Relaxed surfaces of Bi2Se3 (Pnma)

Miller indices refer to the conventional cell with roughly a = 11.8 Å, b = 4.1 Å, c = 11.6 Å. A slab's termination, or an adsorbate's site, needn't be the most stable one. Unless it was free, the lattice is the bulk crystal's, which may come from another functional.

A (301) slab (24 Bi and 36 Se atoms), relaxed in r2SCAN+rVV10 with the first 28 atoms held:
60
Lattice="4.0576 0 0 0 35.9172 0 0 0 28.0134" pbc="T T F"
Bi 1.014 12.373 11.644
Se 1.014 23.878 12.041
Bi 3.043 25.838 11.988
Bi 1.014 19.811 12.108
Se 3.043 4.622 12.33
Bi 3.043 8.689 12.263
Bi 1.014 2.662 12.382
Bi 3.043 16.128 12.727
Se 3.043 0.439 12.925
Bi 1.014 34.028 12.898
Se 3.043 13.19 13.366
Se 1.014 10.212 13.497
Se 3.043 32.331 13.767
Se 3.043 21.245 13.891
Se 1.014 17.991 14.123
Se 1.014 6.905 14.246
Se 3.043 29.024 14.516
Se 1.014 26.046 14.648
Se 1.014 2.88 15.089
Bi 3.043 5.208 15.115
Bi 1.014 23.109 15.287
Bi 3.043 0.657 15.631
Se 1.014 34.614 15.684
Bi 1.014 30.547 15.751
Bi 3.043 19.426 15.906
Bi 1.014 13.399 16.026
Se 3.043 15.359 15.973
Bi 3.043 26.864 16.37
Se 3.043 7.107 7.19
Bi 1.014 8.62 8.405
Se 3.043 29.883 8.454
Bi 1.014 27.936 8.8
Se 1.014 3.157 9.208
Se 3.043 25.683 9.256
Bi 3.043 5.051 9.409
Bi 1.014 23.239 9.367
Se 3.043 21.434 9.632
Se 3.043 10.403 10.117
Se 1.014 32.444 10.382
Se 1.014 7.079 10.589
Se 3.043 18.264 10.895
Se 1.014 15.265 10.965
Bi 3.043 30.684 11.154
Se 1.014 28.176 11.46
Se 3.043 11.061 16.553
Bi 1.014 8.552 16.859
Se 3.043 23.972 17.049
Se 1.014 20.972 17.118
Se 3.043 32.158 17.425
Se 3.043 6.793 17.631
Se 1.014 28.833 17.896
Se 1.014 17.802 18.381
Bi 3.043 15.998 18.646
Bi 1.014 34.185 18.605
Se 3.043 0.162 18.805
Se 1.014 13.553 18.757
Bi 3.043 11.301 19.214
Se 1.014 9.354 19.56
Bi 3.043 30.617 19.608
Se 1.014 32.13 20.823

A (100) slab (16 Bi and 24 Se atoms), relaxed in r2SCAN+rVV10 with the first 22 atoms held:
40
Lattice="4.0576 0 0 0 11.3375 0 0 0 36.8518" pbc="T T F"
Se 1.014 2.267 12.31
Se 3.043 7.935 13.001
Bi 1.014 6.097 13.68
Se 1.014 10.713 14.082
Se 3.043 4.166 14.908
Bi 3.043 9.386 15.45
Bi 1.014 1.952 15.631
Se 1.014 7.172 16.173
Se 3.043 0.624 16.999
Bi 3.043 5.241 17.401
Se 1.014 3.402 18.081
Se 3.043 9.071 18.771
Bi 1.014 10.91 19.451
Se 1.014 6.293 19.853
Se 3.043 1.503 20.679
Bi 3.043 7.621 21.221
Bi 1.014 3.717 21.402
Se 1.014 9.834 21.944
Se 3.043 5.044 22.77
Bi 3.043 0.428 23.172
Se 1.014 2.267 23.851
Se 3.043 7.935 24.542
Se 3.043 9.158 6.818
Se 1.014 6.041 7.814
Bi 1.014 10.817 7.801
Se 3.043 1.546 9.014
Bi 3.043 7.401 9.112
Bi 1.014 3.699 9.856
Se 1.014 9.736 10.249
Se 3.043 5.156 11.101
Bi 3.043 0.383 11.508
Bi 1.014 6.052 25.344
Se 1.014 10.825 25.751
Se 3.043 4.067 26.602
Bi 3.043 9.368 26.996
Bi 1.014 1.732 27.74
Se 1.014 7.214 27.838
Se 3.043 0.372 29.038
Bi 3.043 5.148 29.051
Se 1.014 3.489 30.034
